Relaxed structures: amorphous SiO2/HfO2 with an oxide layer of 75% W and 25% Mg

Each slab has the added oxide between SiO2 below and HfO2 above. Learned potentials melted, quenched and relaxed it. DFT then relaxed only its middle, for up to 12 steps.

A slab (Hf24Mg2O116Si24W6), relaxed in r2SCAN:
172
Lattice="10.5 0 0 0 10.5 0 0 0 30" pbc="T T F"
O 3.533 9.895 5.201
O 1.272 0.677 5.29
O 3.287 2.171 5.257
O 9.991 2.781 5.644
O 3.229 7.18 5.551
Si 2.821 0.724 5.804
O 2.45 4.68 5.768
O 5.011 3.895 5.945
O 9.232 0.253 5.993
Si 0.002 1.269 6.051
O 7.404 2.807 6.1
Si 3.462 3.5 6.164
Si 3.416 8.642 6.232
Si 2.376 6.126 6.462
Si 8.826 3.444 6.572
O 0.836 6.633 6.624
O 8.62 5.064 6.671
Si 6.089 3.212 6.948
O 1.993 8.897 7.027
O 7.237 9.408 7.119
O 4.726 8.61 7.165
Si 8.752 9.887 7.293
O 3.221 0.674 7.41
O 6.768 6.92 7.364
O 9.786 8.64 7.465
O 0.48 1.343 7.611
Si 0.744 7.982 7.554
O 5.498 1.942 7.77
O 3.233 3.182 7.763
Si 7.53 5.58 7.787
Si 6.188 8.374 7.782
O 6.457 4.384 7.999
O 3.021 6.167 7.977
O 9.069 2.975 8.114
Si 3.953 1.817 8.312
O 8.807 0.345 8.612
Si 9.789 1.639 8.671
O 1.062 7.428 9.079
O 8.289 5.957 9.193
Si 2.213 6.286 9.384
O 5.84 8.195 9.389
O 3.77 1.599 9.87
O 0.117 2.27 9.938
O 1.538 4.864 9.868
O 3.772 9.484 10.237
O 3.422 6.885 10.316
Si 4.556 8.066 10.407
O 7.407 2.689 10.589
Si 0.538 3.727 10.589
Si 8.707 5.789 10.737
Si 4.172 0.396 10.878
O 9.672 4.511 10.91
O 5.775 0.526 11.163
O 9.529 7.059 11.408
O 7.425 5.64 11.732
O 1.251 3.253 11.948
O 5.139 7.976 11.912
W 6.826 1.888 11.981
O 3.372 0.607 12.258
O 8.036 0.852 12.708
O 5.224 2.392 12.883
Si 9.695 7.341 12.996
O 7.454 3.464 13.216
O 2.169 5.133 13.445
Si 3.969 1.535 13.452
Si 1.672 3.596 13.457
O 0.799 7.402 13.495
Si 4.943 7.558 13.457
W 7.333 5.191 13.618
O 5.729 6.126 13.636
O 9.184 8.731 13.559
O 8.976 6.059 13.774
O 2.897 2.631 13.864
O 3.394 7.38 13.859
Si 2.051 6.54 14.195
O 5.657 8.701 14.359
Mg 8.357 10.353 14.351
Mg 0.439 9.214 14.518
O 4.4 0.525 14.626
O 0.527 3.377 14.558
O 10.228 0.508 14.668
O 7.223 4.98 15.439
O 2.153 9.533 15.448
Si 5.372 9.951 15.384
O 6.799 0.217 15.64
Hf 0.111 1.937 15.845
O 1.725 6.418 15.76
O 2.407 1.7 16.175
O 10.204 8.477 16.214
O 8.767 2.135 16.319
O 5.18 2.456 16.417
O 3.181 4.295 16.429
O 5.091 6.617 16.712
O 7.862 7.483 16.684
O 4.539 9.437 16.695
W 2.321 10.351 16.997
Hf 7.049 1.978 17.132
W 3.581 2.76 17.222
O 0.672 0.39 17.345
Hf 6.823 5.854 17.258
O 10.38 4.47 17.387
Hf 1.627 5.354 17.444
W 9.41 7.875 17.638
O 7.449 3.882 18.061
Hf 4.395 7.794 18.129
O 3.445 0.95 18.242
O 0.414 6.982 18.299
O 2.532 9.114 18.368
O 7.052 0.65 18.507
O 2.156 3.336 18.467
O 9.179 9.338 18.625
O 4.697 3.274 18.743
O 2.868 6.511 18.698
O 8.436 6.344 18.761
Hf 9.291 4.281 19.098
O 5.888 6.777 19.05
O 10.159 2.622 19.602
O 5.022 9.433 19.553
O 0.752 4.979 20.098
Hf 3.217 10.244 20.079
O 1.244 0.609 20.187
Hf 1.474 2.962 20.316
Hf 1.479 6.925 20.273
Hf 6.724 10.415 20.274
Hf 10.058 10.17 20.381
Hf 7.226 6.511 20.486
W 4.877 3.289 20.564
O 0.202 8.323 20.603
O 5.851 1.716 20.695
O 3.248 4.308 20.844
O 5.931 4.672 20.766
O 7.693 8.447 20.848
O 8.469 0.813 20.862
O 3.295 1.697 20.854
O 8.448 4.955 20.883
O 2.905 8.344 20.875
O 4.585 3.072 22.511
O 9.837 3.066 22.527
O 4.586 6.573 22.507
O 9.837 6.569 22.528
O 4.584 10.075 22.511
O 9.835 10.065 22.525
O 2.059 3.072 22.709
O 7.311 3.075 22.716
O 2.056 6.572 22.705
O 7.313 6.576 22.716
O 2.057 10.069 22.706
O 7.309 10.078 22.718
Hf 3.176 1.321 22.992
Hf 8.427 1.325 23.012
Hf 3.175 4.824 22.992
Hf 8.428 4.824 23.012
Hf 3.175 8.321 22.99
Hf 8.427 8.327 23.01
Hf 0.596 3.068 24.107
Hf 5.837 3.075 24.099
Hf 0.595 6.569 24.107
Hf 5.837 6.576 24.096
Hf 0.595 10.067 24.105
Hf 5.836 10.077 24.099
O 1.746 1.318 24.524
O 4.546 1.328 24.468
O 6.987 1.328 24.534
O 9.804 1.318 24.48
O 1.743 4.823 24.524
O 4.544 4.829 24.466
O 6.984 4.826 24.529
O 9.8 4.817 24.485
O 1.744 8.316 24.524
O 4.545 8.326 24.464
O 6.984 8.328 24.53
O 9.8 8.325 24.484

A slab (Hf24Mg2O116Si24W6), relaxed in r2SCAN:
172
Lattice="10.5 0 0 0 10.5 0 0 0 30" pbc="T T F"
O 6.418 1.572 5.284
O 6.151 4.342 5.31
O 4.098 6.416 5.285
O 1.29 6.825 5.33
O 9.166 7.465 5.43
O 8.534 3.008 5.457
O 7.341 9.453 5.591
O 4.811 10.078 5.849
O 0.769 2.7 5.856
Si 6.956 3.012 5.854
O 10.021 4.987 5.919
Si 5.498 5.743 5.918
O 6.619 6.899 5.862
Si 6.309 0.128 6.044
Si 2.75 7.057 6.024
Si 10.364 6.546 6.06
Si 7.791 7.989 6.144
O 2.642 0.963 6.314
Si 9.867 3.431 6.265
O 2.774 8.665 6.255
Si 3.431 10.082 6.678
Si 2.055 2.389 6.812
O 3.116 3.634 6.833
O 5.06 5.32 7.424
O 2.64 6.227 7.418
O 6.863 2.955 7.487
O 6.517 0.387 7.629
O 10.346 6.828 7.671
O 9.66 3.035 7.839
Si 3.524 4.917 7.777
O 8.091 8.083 7.752
O 3.594 10.123 8.284
O 1.585 2.335 8.371
Si 6.589 1.735 8.514
Si 9.029 7.041 8.591
O 8.13 5.674 8.765
Si 0.157 2.633 9.073
O 5.228 1.873 9.413
O 3.454 4.653 9.36
O 1.577 8.49 9.474
O 7.832 1.654 9.56
Si 2.908 9.423 9.586
O 10.447 1.159 9.796
O 9.522 7.701 9.964
O 0.184 3.796 10.129
O 6.059 4.531 10.131
O 4.085 8.423 10.124
Si 7.228 5.646 10.159
O 6.449 7.071 10.293
O 2.399 0.179 10.5
Si 4.489 4.635 10.594
Si 0.461 8.134 10.65
Si 0.872 0.518 10.965
Si 5.035 1.942 11.034
Si 5.036 7.479 11.005
Si 7.709 1.286 11.121
O 7.221 10.225 11.263
O 4.145 3.254 11.401
Mg 0.405 5.11 11.371
O 4.342 6.05 11.402
O 0.235 9.579 11.418
O 4.702 0.452 11.636
O 8.136 5.408 11.575
O 0.864 6.915 11.582
O 6.495 2.209 11.705
O 8.914 1.62 12.079
O 0.942 1.629 12.183
Si 5.899 9.971 12.159
O 5.449 8.429 12.268
O 9.847 3.944 12.854
Si 10.119 2.225 12.952
Si 8.454 4.806 13.059
O 7.191 4.05 13.729
O 6.338 10.45 13.676
O 4.214 1.608 14.12
O 4.635 4.837 14.15
O 8.812 5.948 14.257
O 10.101 1.822 14.453
W 5.37 0.749 15.019
O 9.284 9.407 14.958
W 5.856 4.108 15.08
O 4.373 9.531 15.08
Mg 0.41 0.422 15.404
O 6.292 2.31 15.518
O 2.073 1.693 15.834
O 6.746 5.321 16.048
W 8.727 6.115 16.115
O 1.775 9.453 16.081
O 6.988 10.414 16.256
O 4.212 3.678 16.512
O 7.647 7.696 16.485
W 8.432 9.452 16.466
O 10.085 7.132 16.601
W 3.423 9.415 16.645
O 9.267 4.463 16.673
O 4.503 0.634 16.845
O 9.73 0.261 17.024
W 2.596 2.868 17.009
O 1.424 4.158 17.058
O 3.953 7.787 17.135
O 1.229 2.014 18.404
O 8.635 9.092 18.513
O 3.26 9.916 18.518
O 8.823 5.966 18.587
O 6.145 2.405 18.7
O 3.601 2.476 18.673
Hf 10.165 4.257 18.658
O 6.148 5.782 18.678
O 9.098 2.442 18.793
O 3.657 5.724 18.84
O 0.831 5.97 18.756
O 0.723 9.341 18.813
O 5.846 9.32 18.781
Hf 5.011 0.673 18.998
Hf 10.25 0.676 18.95
Hf 4.973 7.41 18.968
Hf 5.022 4.119 19.106
Hf 10.215 7.603 19.061
Hf 7.631 2.38 20.189
O 1.183 4.003 20.189
Hf 2.239 5.819 20.217
Hf 7.588 5.839 20.22
Hf 7.459 9.316 20.202
Hf 2.208 9.392 20.25
Hf 2.286 2.321 20.274
O 6.492 0.626 20.421
O 6.46 4.106 20.536
O 6.44 7.55 20.466
O 3.71 7.748 20.53
O 8.965 0.526 20.579
O 1.159 0.649 20.566
O 3.772 0.667 20.65
O 9.007 4.241 20.581
O 1.184 7.616 20.551
O 3.731 4.021 20.713
O 8.977 7.626 20.673
O 2.591 2.375 22.326
O 7.841 2.375 22.329
O 2.591 5.877 22.327
O 7.841 5.876 22.329
O 2.592 9.375 22.326
O 7.841 9.373 22.328
O 5.12 2.374 22.524
O 10.368 2.372 22.529
O 5.12 5.873 22.523
O 10.369 5.872 22.527
O 5.119 9.374 22.523
O 10.369 9.372 22.526
Hf 4.008 0.625 22.811
Hf 9.258 0.62 22.814
Hf 4.008 4.125 22.809
Hf 9.257 4.121 22.815
Hf 4.007 7.624 22.809
Hf 9.257 7.621 22.814
Hf 1.344 2.371 23.914
Hf 6.593 2.373 23.914
Hf 1.345 5.871 23.914
Hf 6.594 5.873 23.914
Hf 1.345 9.37 23.913
Hf 6.593 9.373 23.913
O 0.199 0.62 24.339
O 2.641 0.623 24.283
O 5.448 0.624 24.336
O 7.89 0.622 24.286
O 0.199 4.122 24.342
O 2.64 4.123 24.282
O 5.448 4.125 24.337
O 7.889 4.125 24.288
O 0.201 7.621 24.338
O 2.641 7.624 24.285
O 5.449 7.624 24.335
O 7.89 7.624 24.288

A slab (Hf24Mg2O116Si24W6), relaxed in r2SCAN:
172
Lattice="10.5 0 0 0 10.5 0 0 0 30" pbc="T T F"
O 5.259 4.156 5.247
O 2.559 4.74 5.178
O 4.433 6.752 5.192
O 10.474 4.151 5.515
Si 4.066 5.213 5.626
O 2.59 8.597 5.624
O 5.955 1.586 5.732
O 5.133 9.379 5.688
O 7.864 3.404 5.925
O 10.284 9.016 5.903
Si 4.122 8.143 6.031
Si 6.244 3.152 6.112
Si 1.242 4.993 6.13
O 0.971 6.608 6.161
O 7.634 10.082 6.189
Si 6.064 0.06 6.346
Si 1.165 8.214 6.332
Si 9.262 3.897 6.59
Si 8.955 9.348 6.828
O 3.843 5.244 7.225
O 9.126 5.378 7.232
O 8.441 7.936 7.402
O 4.256 7.725 7.629
O 5.896 3.523 7.658
O 1.379 4.453 7.681
O 5.434 0.229 7.846
O 9.848 2.943 7.804
O 1.408 8.662 7.865
O 6.817 6.023 8.005
O 9.446 10.3 8.042
Si 8.358 6.497 8.082
Si 3.867 6.323 8.418
O 1.486 0.596 8.542
Si 0.496 9.812 8.609
Si 6.134 4.733 8.719
Si 0.545 3.571 8.778
O 4.996 5.696 9.323
Si 5.367 0.492 9.44
O 3.886 1.178 9.641
O 1.719 2.845 9.629
O 8.827 6.88 9.571
O 2.802 6.342 9.674
O 6.786 1.227 9.809
Si 2.287 1.325 9.756
O 10.288 4.509 9.871
O 6.347 3.949 10.14
O 0.402 9.272 10.129
O 5.363 9.691 10.389
O 9.283 0.531 10.809
Si 7.951 1.435 10.923
O 8.606 2.907 10.907
O 1.567 0.83 11.147
Si 8.204 6.986 11.06
O 6.713 7.59 11.053
Si 9.359 4.292 11.182
Si 3.523 6.222 11.212
Si 0.205 10.411 11.271
O 3.982 7.782 11.43
Si 5.43 8.494 11.447
O 8.28 5.448 11.52
Si 5.452 3.987 11.572
O 4.152 3.066 11.674
O 4.905 5.508 11.774
O 9.121 7.881 12.043
O 2.415 5.608 12.233
O 7.255 1.155 12.365
Mg 2.419 3.519 12.397
O 10.326 4.278 12.479
O 6.553 3.643 12.75
O 0.112 9.894 12.78
O 5.623 8.982 13.015
Si 7.305 2.382 13.435
O 1.258 2.639 13.719
W 9.776 8.456 13.713
O 8.895 2.556 13.786
Si 10.335 3.308 13.808
Mg 2.056 6.39 13.986
O 0.211 7.019 14.128
O 3.403 7.794 14.451
W 5.103 8.219 14.639
O 8.289 8.545 14.559
O 6.571 2.05 14.82
O 5.915 6.744 14.862
O 10.19 4.203 15.221
O 0.224 9.441 15.233
O 2.42 5.152 15.459
O 5.315 9.253 16.137
O 5.009 4.36 16.485
O 2.682 10.308 16.497
Hf 6.25 2.783 16.563
O 7.851 4.344 16.822
W 0.953 9.927 16.778
W 9.626 4.549 16.916
W 3.431 5.108 16.915
O 4.819 1.61 17.13
O 10.403 6.122 17.274
O 0.059 0.827 17.351
O 3.753 6.78 17.442
Hf 4.421 10.267 17.62
O 7.549 1.767 17.76
O 10.299 3.299 17.937
O 0.772 8.561 17.887
O 2.674 4.237 18.241
O 3.341 9.199 18.971
O 5.862 0.265 19.173
O 8.963 5.561 19.247
O 1.877 0.787 19.285
Hf 0.131 7.034 19.251
O 8.881 8.101 19.315
O 5.751 8.213 19.27
O 8.959 0.308 19.357
Hf 0.144 1.648 19.417
O 5.531 5.717 19.393
W 7.332 1.457 19.53
O 2.042 6.362 19.516
Hf 3.952 7.189 19.573
Hf 7.271 6.968 19.816
O 6.273 2.879 19.891
O 8.731 2.608 20.218
O 0.591 3.382 20.475
O 0.53 8.574 20.611
O 3.66 3.386 20.735
Hf 2.155 4.63 20.709
Hf 2.272 9.923 20.715
Hf 5.322 4.378 20.875
Hf 9.257 4.436 20.867
Hf 9.186 9.482 20.86
Hf 5.502 9.589 20.893
O 0.235 5.823 21.239
O 3.844 8.411 21.197
O 0.242 0.541 21.267
O 3.933 0.455 21.325
O 7.266 0.509 21.268
O 7.37 5.496 21.295
O 3.851 5.851 21.3
O 7.326 8.376 21.26
O 2.086 4.604 22.945
O 5.588 4.604 22.945
O 9.089 4.604 22.944
O 2.088 9.853 22.947
O 5.586 9.854 22.947
O 9.089 9.853 22.947
O 2.088 1.879 23.139
O 5.588 1.879 23.141
O 9.085 1.879 23.139
O 2.087 7.131 23.137
O 5.587 7.13 23.14
O 9.087 7.13 23.139
Hf 0.336 0.764 23.429
Hf 3.837 0.764 23.43
Hf 7.336 0.765 23.43
Hf 0.336 6.014 23.427
Hf 3.837 6.015 23.427
Hf 7.337 6.015 23.428
Hf 2.088 3.35 24.528
Hf 5.588 3.351 24.529
Hf 9.087 3.351 24.528
Hf 2.087 8.6 24.529
Hf 5.588 8.601 24.53
Hf 9.088 8.6 24.53
O 0.336 4.645 24.902
O 3.836 4.644 24.902
O 7.339 4.644 24.901
O 0.338 9.895 24.904
O 3.837 9.894 24.905
O 7.337 9.893 24.904
O 0.336 2.203 24.951
O 3.837 2.203 24.954
O 7.337 2.202 24.957
O 0.338 7.452 24.953
O 3.836 7.452 24.954
O 7.338 7.452 24.956

A slab (Hf24Mg2O116Si24W6), relaxed in r2SCAN:
172
Lattice="10.5 0 0 0 10.5 0 0 0 30" pbc="T T F"
O 8.712 0.802 5.234
O 0.924 1.578 5.348
O 3.571 0.845 5.401
O 3.072 6.178 5.39
O 9.361 3.34 5.476
O 2.744 3.464 5.49
O 6.132 10.405 5.632
O 8.337 8.736 5.675
Si 9.87 1.815 5.813
O 0.664 5.128 5.797
Si 2.43 1.911 5.918
O 8.807 6.131 5.885
O 4.128 8.732 5.86
Si 2.249 4.91 6.038
Si 7.721 10.218 5.977
Si 9.651 4.77 6.22
Si 4.583 10.281 6.159
Si 3.612 7.319 6.446
Si 8.448 7.494 6.716
O 4.711 6.505 7.324
O 9.931 1.533 7.417
O 7.008 7.413 7.409
O 2.51 1.845 7.545
O 2.352 7.602 7.455
O 7.852 10.403 7.59
O 2.392 4.998 7.663
O 4.439 0.126 7.762
O 9.295 4.494 7.792
O 9.434 7.773 7.994
O 7.606 2.42 8.086
O 6.715 4.896 8.174
Si 6.062 6.389 8.184
Si 8.604 1.15 8.271
Si 7.96 3.932 8.544
Si 2.115 6.365 8.494
Si 3.667 1.329 8.563
O 4.771 2.489 8.94
O 0.555 6.196 9.014
Si 10.249 7.561 9.37
O 9.121 0.954 9.768
O 2.961 6.428 9.848
O 6.245 6.695 9.771
O 3.167 0.63 9.976
O 6.443 0.608 9.95
O 1.057 8.361 10.018
O 7.972 4.396 10.141
Si 4.65 3.14 10.469
O 9.155 7.837 10.544
O 3.052 3.285 10.689
O 5.38 4.54 10.691
Si 6.74 5.402 10.667
Si 2.292 7.565 10.799
O 3.467 8.635 10.849
O 0.811 1.887 10.949
Si 9.87 1.209 11.159
Si 3.261 10.159 11.267
W 6.226 0.504 11.637
O 5.346 2.213 11.626
Si 1.838 2.928 11.697
Si 8.78 8.889 11.723
O 7.249 9.361 11.656
O 9.761 10.205 11.842
O 9.089 2.34 12.055
O 1.114 4.339 12.098
O 7.199 6.052 12.077
O 1.851 6.901 12.201
O 4.615 10.327 12.173
O 2.035 10.195 12.317
Si 2.008 5.446 12.93
O 2.395 2.18 13.017
O 7.282 1.016 13.088
O 8.876 8 13.121
O 3.428 4.888 13.273
Si 7.953 6.578 13.377
O 9.16 5.576 13.798
W 8.543 2.26 13.855
O 7.423 3.541 13.899
W 1.449 0.396 13.981
O 10.497 1.484 14.01
Mg 3.48 3.246 14.277
O 1.18 5.667 14.398
O 7.077 6.978 14.636
O 0.656 9.431 14.654
Mg 9.549 8.467 15.037
O 2.682 0.745 15.117
O 9.622 3.512 15.18
O 8.209 1.167 15.346
W 10.203 5.192 15.335
O 2.98 3.65 16.02
O 9.379 6.613 16.142
O 8.306 9.171 16.387
Hf 7.088 7.061 16.661
W 7.879 0.372 17.002
O 0.685 4.73 16.989
Si 1.922 3.513 17.145
O 6.336 5.319 17.109
O 6.296 1.21 17.188
O 5.788 8.367 17.214
O 1.278 2.049 17.378
O 9.152 1.272 17.817
O 2.343 4.017 18.664
O 7.45 7.027 18.753
O 7.358 10.146 18.809
O 7.297 3.215 18.948
Hf 0.5 1.335 19.03
Hf 6.041 4.938 19.005
O 1.93 9.873 19.011
O 4.778 3.262 19.052
O 1.987 7.075 19.082
O 4.846 6.694 19.191
O 10.111 6.991 19.166
Hf 5.876 8.524 19.192
O 10.062 9.882 19.155
O 4.773 10.345 19.152
Hf 5.956 1.6 19.255
O 10.232 3.326 19.272
Hf 0.691 5.154 19.353
W 0.839 8.488 19.707
O 2.13 1.635 20.264
Hf 8.583 3.275 20.493
Hf 3.313 3.363 20.476
Hf 8.483 6.823 20.509
Hf 3.339 10.386 20.53
O 7.395 5.102 20.571
Hf 3.419 6.698 20.585
Hf 8.501 10.243 20.566
O 7.344 1.448 20.733
O 2.054 5.072 20.826
O 7.322 8.546 20.8
O 9.861 1.417 20.916
O 4.483 8.545 20.944
O 4.566 1.575 21.003
O 4.596 4.988 21.009
O 9.857 5.126 20.975
O 9.914 8.504 21.075
O 1.934 8.551 21.134
O 3.442 3.277 22.666
O 8.696 3.295 22.665
O 3.447 6.766 22.672
O 8.699 6.795 22.664
O 3.441 10.29 22.675
O 8.694 10.284 22.673
O 0.719 3.288 22.867
O 5.971 3.286 22.853
O 0.726 6.789 22.864
O 5.972 6.783 22.855
O 0.72 10.286 22.88
O 5.966 10.287 22.869
Hf 4.851 5.033 23.15
Hf 4.85 1.538 23.155
Hf 10.107 1.538 23.158
Hf 10.107 5.041 23.151
Hf 4.858 8.532 23.153
Hf 10.107 8.536 23.163
Hf 7.435 3.29 24.246
Hf 7.44 6.786 24.246
Hf 2.191 3.284 24.254
Hf 2.19 6.78 24.256
Hf 2.191 10.284 24.263
Hf 7.438 10.288 24.254
O 3.481 1.537 24.632
O 8.727 1.544 24.62
O 3.48 5.024 24.626
O 8.727 5.045 24.616
O 3.482 8.528 24.62
O 8.73 8.537 24.629
O 1.04 1.539 24.688
O 6.288 1.543 24.679
O 1.037 5.039 24.684
O 6.286 5.037 24.675
O 1.042 8.53 24.693
O 6.291 8.534 24.677

A slab (Hf24Mg2O116Si24W6), relaxed in r2SCAN:
172
Lattice="10.5 0 0 0 10.5 0 0 0 30" pbc="T T F"
O 4.519 5.859 5.191
O 6.736 7.377 5.33
O 4.384 8.617 5.293
O 4.951 3.143 5.526
O 5.227 0.574 5.728
O 8.844 5.83 5.668
Si 5.155 7.275 5.714
O 8.979 3.137 5.867
O 2.621 10.382 5.98
O 0.638 4.596 6.125
Si 4.517 4.554 6.182
Si 4.161 9.939 6.199
Si 8.043 7.101 6.265
O 9.036 8.365 6.327
O 8.569 0.456 6.373
O 1.422 2.11 6.435
Si 9.541 4.578 6.384
Si 5.426 1.963 6.543
Si 8.461 1.982 6.889
O 3.075 4.313 6.875
Si 1.598 0.597 7.016
Si 1.624 3.633 6.989
O 6.899 2.22 7.108
Si 9.264 9.726 7.163
O 0.322 10.137 7.208
O 5.689 4.797 7.289
O 5.017 7.252 7.34
O 7.51 6.721 7.762
O 4.37 9.854 7.839
O 4.508 1.939 7.896
O 9.303 4.631 8.017
Si 6.006 6.187 8.061
O 9.339 2.092 8.27
O 2.257 0.732 8.494
O 1.1 3.578 8.542
O 8.564 9.489 8.631
Si 3.866 0.668 8.68
Si 10.008 3.449 8.902
O 5.743 6.127 9.649
O 6.498 8.647 9.953
Si 8.068 9.123 10.099
O 4.234 0.652 10.238
O 9.824 3.45 10.503
O 8.878 7.659 10.478
Si 5.897 7.362 10.694
O 3.503 3.117 11.067
O 8.283 10.109 11.281
Si 3.816 1.565 11.49
O 4.507 7.634 11.471
O 6.93 6.906 11.876
Si 10.155 3.814 12.045
O 3.095 5.511 12.006
O 9.998 5.505 12.001
W 8.832 6.885 12.143
O 2.455 1.181 12.218
Si 2.822 3.958 12.285
O 1.218 3.706 12.468
O 4.985 1.513 12.602
Si 3.851 6.758 12.664
O 10.34 1.323 12.773
O 9.525 8.197 13.002
Mg 9.008 10.377 13.012
O 8.934 3.49 13.062
Si 1.258 0.845 13.228
O 1.327 9.716 13.212
O 2.765 7.572 13.485
O 3.648 3.536 13.64
O 6.347 3.378 13.703
O 5.027 6.294 13.721
Si 4.941 2.55 13.849
O 8.039 6.112 13.825
Si 7.828 2.786 14.005
O 7.868 1.171 14.089
Si 2.412 8.985 14.146
O 6.934 8.592 14.339
W 6.585 6.935 14.543
O 3.693 9.894 14.463
O 1.605 1.258 14.83
O 9.504 9.967 15.062
O 4.793 1.851 15.309
O 1.555 8.653 15.487
O 8.062 2.991 15.636
O 4.782 8.085 15.844
Si 0.061 9.072 15.924
Hf 8.486 0.921 16.12
Hf 4.662 10.426 16.118
O 9.527 5.143 16.25
O 6.878 6.348 16.209
O 9.859 7.634 16.213
O 10.241 2.014 16.487
O 2.618 3.072 16.533
O 5.823 4.032 16.488
O 6.69 0.048 16.607
W 1.481 1.587 16.694
O 3.679 5.501 16.743
Hf 7.761 4.51 17.01
O 2.816 0.309 17.052
W 4.337 3.444 17.243
W 4.113 7.148 17.244
O 0.238 10.141 17.172
W 10.158 6.282 17.533
O 4.792 1.856 17.971
O 1.021 5.186 18.038
O 4.86 9.48 18.03
O 2.746 7.862 18.134
O 8.439 0.652 18.328
O 8.058 3.318 18.489
O 8.621 5.983 18.48
O 5.363 6.871 18.481
O 0.247 7.793 18.485
O 1.357 2.061 18.559
Hf 6.682 9.92 18.718
O 8.211 8.602 18.757
O 4.4 4.085 18.906
Mg 3.224 9.794 19.031
Hf 9.905 9.793 19.066
O 1.373 9.867 19.686
O 6.46 0.936 19.979
Hf 1.283 4.551 20.002
Hf 8.242 2.151 20.081
Hf 4.81 2.309 20.205
Hf 1.422 7.659 20.223
O 3.432 0.832 20.251
O 2.815 5.99 20.26
Hf 8.094 7.187 20.288
O 9.884 0.811 20.415
Hf 1.44 1.351 20.446
O 0.116 6.045 20.427
Hf 4.756 6.799 20.453
O 6.572 5.996 20.623
O 6.485 8.558 20.584
O 10.299 3.312 20.682
O 3.325 8.457 20.699
O 6.565 3.239 20.806
O 2.825 3.258 20.762
O 9.94 8.522 20.766
O 1.335 2.146 22.389
O 4.827 2.144 22.39
O 8.322 2.143 22.39
O 1.331 7.402 22.364
O 4.825 7.397 22.368
O 8.323 7.398 22.365
O 1.331 4.672 22.574
O 4.827 4.67 22.584
O 8.328 4.669 22.579
O 1.334 9.929 22.562
O 4.836 9.927 22.565
O 8.332 9.927 22.563
Hf 3.083 8.81 22.844
Hf 6.582 8.809 22.846
Hf 10.082 8.812 22.842
Hf 3.079 3.554 22.876
Hf 6.576 3.556 22.877
Hf 10.08 3.558 22.871
Hf 1.335 0.888 23.966
Hf 4.834 0.888 23.969
Hf 8.332 0.888 23.968
Hf 8.329 6.15 23.955
Hf 1.331 6.15 23.953
Hf 4.827 6.15 23.96
O 10.081 2.183 24.341
O 3.077 7.442 24.321
O 6.576 7.442 24.323
O 10.078 7.442 24.314
O 3.081 2.182 24.35
O 6.576 2.184 24.351
O 3.076 5 24.396
O 6.579 5.003 24.394
O 10.081 5.002 24.389
O 3.085 10.238 24.38
O 6.586 10.239 24.385
O 10.083 10.24 24.38
